Relaxed crystal structures

Sn3Se2Br2 (C2/m), relaxed in r2SCAN+rVV10:
{"group": "C2/m", "cell": {"a": 16.337, "b": 4.131, "c": 6.359, "beta": 103.35}, "sites": [["Sn", "2a", 0, 0, 0], ["Sn", "4i", 0.2525, 0, 0.7785], ["Se", "4i", 0.1567, 0, 0.3496], ["Br", "4i", 0.4202, 0, 0.219]]}

Sn2SbSe2I3 (Cmc21), relaxed in r2SCAN+rVV10:
{"group": "Cmc2_1", "cell": {"a": 4.3, "b": 14.592, "c": 17.527}, "sites": [["Sn", "4a", 0, 0.9119, 0.008], ["Sn", "4a", 0, 0.8342, 0.4806], ["Sb", "4a", 0, 0.2248, 0.218], ["Se", "4a", 0, 0.3051, 0.087], ["Se", "4a", 0, 0.2392, 0.4174], ["I", "4a", 0, 0.5892, 0.1544], ["I", "4a", 0, 0.525, 0.3914], ["I", "4a", 0, 0.8609, 0.2625]]}

Sn2SbSe2I3 (Cmc21), relaxed in r2SCAN+rVV10:
{"group": "Cmc2_1", "cell": {"a": 4.306, "b": 14.27, "c": 17.255}, "sites": [["Sb", "4a", 0, 0.8685, 0.008], ["Sn", "4a", 0, 0.8735, 0.4976], ["Sn", "4a", 0, 0.2152, 0.2455], ["Se", "4a", 0, 0.2867, 0.0858], ["Se", "4a", 0, 0.2776, 0.4209], ["I", "4a", 0, 0.5733, 0.1385], ["I", "4a", 0, 0.5542, 0.3869], ["I", "4a", 0, 0.8642, 0.2551]]}

BiSn2Se2I3 (Cmc21), relaxed in r2SCAN+rVV10:
{"group": "Cmc2_1", "cell": {"a": 4.353, "b": 14.299, "c": 17.297}, "sites": [["Bi", "4a", 0, 0.8824, 0.007], ["Sn", "4a", 0, 0.8622, 0.4885], ["Sn", "4a", 0, 0.2133, 0.2378], ["Se", "4a", 0, 0.2905, 0.0834], ["Se", "4a", 0, 0.2694, 0.4158], ["I", "4a", 0, 0.5733, 0.132], ["I", "4a", 0, 0.5464, 0.383], ["I", "4a", 0, 0.8608, 0.2528]]}

Tl2Sn2Se3 (C2/c), relaxed in r2SCAN+rVV10:
{"group": "C2/c", "cell": {"a": 14.219, "b": 7.895, "c": 7.76, "beta": 107.71}, "sites": [["Tl", "8f", 0.115, 0.8034, 0.4672], ["Sn", "8f", 0.1247, 0.3485, 0.4973], ["Se", "4e", 0, 0.1312, 0.25], ["Se", "8f", 0.2583, 0.4071, 0.3193]]}

Sn2SbSe2I3 (C2/m), relaxed in r2SCAN+rVV10:
{"group": "C2/m", "cell": {"a": 14.268, "b": 4.275, "c": 17.694, "beta": 87.04}, "sites": [["Sb", "4i", 0.8661, 0, 0.0062], ["Sn", "4i", 0.8767, 0, 0.4848], ["Sn", "4i", 0.2066, 0, 0.279], ["Se", "4i", 0.2742, 0, 0.0823], ["Se", "4i", 0.28, 0, 0.419], ["I", "4i", 0.5521, 0, 0.1119], ["I", "4i", 0.5634, 0, 0.3711], ["I", "4i", 0.8575, 0, 0.2442]]}

BiSn2Se2Br3 (Cmc21), relaxed in r2SCAN+rVV10:
{"group": "Cmc2_1", "cell": {"a": 4.197, "b": 13.927, "c": 17.197}, "sites": [["Bi", "4a", 0, 0.9286, 0.007], ["Sn", "4a", 0, 0.8219, 0.4795], ["Sn", "4a", 0, 0.2143, 0.2232], ["Se", "4a", 0, 0.3264, 0.085], ["Se", "4a", 0, 0.2237, 0.4088], ["Br", "4a", 0, 0.5995, 0.1207], ["Br", "4a", 0, 0.5072, 0.395], ["Br", "4a", 0, 0.8459, 0.2615]]}

SrSnSe2 (Pmm2), relaxed in r2SCAN+rVV10:
{"group": "Pmm2", "cell": {"a": 4.311, "b": 6.133, "c": 4.398}, "sites": [["Sn", "1a", 0, 0, 0.04], ["Se", "1c", 0.5, 0, 0.4655], ["Sr", "1d", 0.5, 0.5, 0.5162], ["Se", "1b", 0, 0.5, 0.0182]]}

BiSn2Se2I3 (C2/m), relaxed in r2SCAN+rVV10:
{"group": "C2/m", "cell": {"a": 14.467, "b": 4.303, "c": 17.68, "beta": 86.73}, "sites": [["Bi", "4i", 0.867, 0, 0.0166], ["Sn", "4i", 0.8755, 0, 0.4852], ["Sn", "4i", 0.2078, 0, 0.2799], ["Se", "4i", 0.2656, 0, 0.0865], ["Se", "4i", 0.2805, 0, 0.4195], ["I", "4i", 0.5452, 0, 0.1081], ["I", "4i", 0.5654, 0, 0.372], ["I", "4i", 0.8567, 0, 0.2447]]}

BiSn2Se2I3 (P21/c), relaxed in r2SCAN+rVV10:
{"group": "P2_1/c", "cell": {"a": 7.506, "b": 17.407, "c": 8.663, "beta": 106.67}, "sites": [["Bi", "4e", 0.7333, 0.0104, 0.435], ["Sn", "4e", 0.7603, 0.0104, 0.9323], ["Sn", "4e", 0.4194, 0.2295, 0.1107], ["Se", "4e", 0.5525, 0.0799, 0.1372], ["Se", "4e", 0.5582, 0.0862, 0.6375], ["I", "4e", 0.1094, 0.1208, 0.2828], ["I", "4e", 0.1177, 0.1214, 0.7757], ["I", "4e", 0.7105, 0.2518, 0.4298]]}

BiSn2Se2I3 (P3m1), relaxed in r2SCAN+rVV10:
{"group": "P3m1", "cell": {"a": 4.294, "c": 17.454}, "sites": [["Se", "1a", 0, 0, 0], ["Bi", "1b", "1/3", "2/3", 0.0832], ["Se", "1c", "2/3", "1/3", 0.1924], ["Sn", "1a", 0, 0, 0.2875], ["I", "1b", "1/3", "2/3", 0.4012], ["I", "1c", "2/3", "1/3", 0.593], ["Sn", "1a", 0, 0, 0.7052], ["I", "1b", "1/3", "2/3", 0.8174]]}
